Relaxed surfaces of Bi3SbS6 (R3m)

Miller indices refer to the conventional cell with roughly a = 4.0 Å, c = 54.0 Å. A slab's termination, or an adsorbate's site, needn't be the most stable one. Unless it was free, the lattice is the bulk crystal's, which may come from another functional.

A (11-20) slab (12 Bi, 24 S and 4 Sb atoms), relaxed in RPBE with the first 20 atoms held:
40
Lattice="6.8239 0 0 2.2746 18.1713 0 0 0 20.3696" pbc="T T F"
Bi 3.412 0.026 9.2
S 5.687 1.51 9.2
S 1.137 3.989 9.2
Bi 3.412 5.466 9.2
S 5.687 7.339 9.2
Bi 7.961 9.207 9.2
S 3.412 10.687 9.2
S 5.687 13.168 9.2
Sb 7.961 14.562 9.2
S 3.412 16.324 9.2
Bi 6.824 0.026 11.17
S 2.275 1.51 11.17
S 4.549 3.989 11.17
Bi 6.824 5.466 11.17
S 2.275 7.339 11.17
Bi 4.549 9.207 11.17
S 6.824 10.687 11.17
S 2.275 13.168 11.17
Sb 4.549 14.562 11.17
S 6.824 16.324 11.17
Bi 6.324 0.661 6.838
Bi 4.036 9.847 6.827
S 2.028 0.868 6.97
S 4.693 4.253 7.026
S 6.567 10.024 6.95
S 2.436 13.337 7.154
S 2.652 7.618 7.272
S 7.227 16.602 7.31
Bi 6.75 5.613 7.368
Sb 4.423 14.642 7.446
Sb 7.835 14.642 12.924
Bi 3.338 5.613 13.002
S 6.064 7.618 13.098
S 3.815 16.602 13.059
S 5.848 13.337 13.215
S 1.281 4.253 13.344
S 5.44 0.868 13.399
S 3.155 10.024 13.42
Bi 2.912 0.661 13.532
Bi 7.448 9.847 13.542

A (11-20) slab with H added as an adsorbate (12 Bi, 1 H, 24 S and 4 Sb atoms, net moment 1 μB), relaxed in RPBE with the first 20 atoms held:
41
Lattice="6.8239 0 0 2.2746 18.1713 0 0 0 20.3696" pbc="T T F"
Bi 6.324 0.661 5.588
Bi 4.036 9.847 5.577
S 2.028 0.868 5.72
S 6.567 10.024 5.7
S 4.693 4.253 5.776
S 2.436 13.337 5.904
S 2.652 7.618 6.022
Bi 6.75 5.613 6.118
S 7.227 16.602 6.06
Sb 4.423 14.642 6.196
Bi 3.412 0.026 7.95
S 5.687 1.51 7.95
S 1.137 3.989 7.95
Bi 3.412 5.466 7.95
S 5.687 7.339 7.95
Bi 7.961 9.207 7.95
S 3.412 10.687 7.95
S 5.687 13.168 7.95
Sb 7.961 14.562 7.95
S 3.412 16.324 7.95
Bi 6.747 5.683 10.136
S 2.394 7.297 10.055
Sb 4.573 14.689 10.128
S 6.964 16.12 10.065
S 6.92 10.667 10.238
S 2.274 13.208 10.155
S 2.188 1.516 10.277
S 4.418 4.246 10.432
Bi 4.569 9.286 10.445
Bi 8.979 18.082 10.364
H 1.44 3.392 11.623
S 5.798 7.464 11.986
Sb 7.846 14.361 11.998
S 3.731 16.516 12.004
Bi 3.434 5.979 12.073
S 5.636 13.36 12.139
S 1.018 4.399 12.441
Bi 2.858 0.59 12.558
S 5.386 0.668 12.584
Bi 7.854 10.953 12.612
S 3.398 10.02 12.719

A (11-20) slab (12 Bi, 24 S and 4 Sb atoms), relaxed in RPBE with the first 20 atoms held:
40
Lattice="6.8239 0 0 2.2746 18.1713 0 0 0 20.3696" pbc="T T F"
Bi 6.324 0.661 5.588
Bi 4.036 9.847 5.577
S 2.028 0.868 5.72
S 6.567 10.024 5.7
S 4.693 4.253 5.776
S 2.436 13.337 5.904
S 2.652 7.618 6.022
Bi 6.75 5.613 6.118
S 7.227 16.602 6.06
Sb 4.423 14.642 6.196
Bi 3.412 0.026 7.95
S 5.687 1.51 7.95
S 1.137 3.989 7.95
Bi 3.412 5.466 7.95
S 5.687 7.339 7.95
Bi 7.961 9.207 7.95
S 3.412 10.687 7.95
S 5.687 13.168 7.95
Sb 7.961 14.562 7.95
S 3.412 16.324 7.95
S 2.222 1.631 10.024
S 2.441 7.226 10.014
S 6.981 16.255 10.025
S 6.788 10.778 10.064
Bi 6.854 5.57 10.197
Bi 6.757 0.022 10.257
Bi 4.51 9.156 10.264
Sb 4.535 14.739 10.29
S 4.516 4.225 10.393
S 2.295 13.391 10.538
S 6.096 7.683 12.019
Sb 7.778 14.868 12.043
S 3.815 16.709 12.011
Bi 3.289 5.784 12.096
S 5.763 13.52 12.268
Bi 2.879 0.901 12.38
S 1.216 4.369 12.359
Bi 7.433 10.005 12.415
S 5.406 0.827 12.463
S 3.136 9.827 12.51
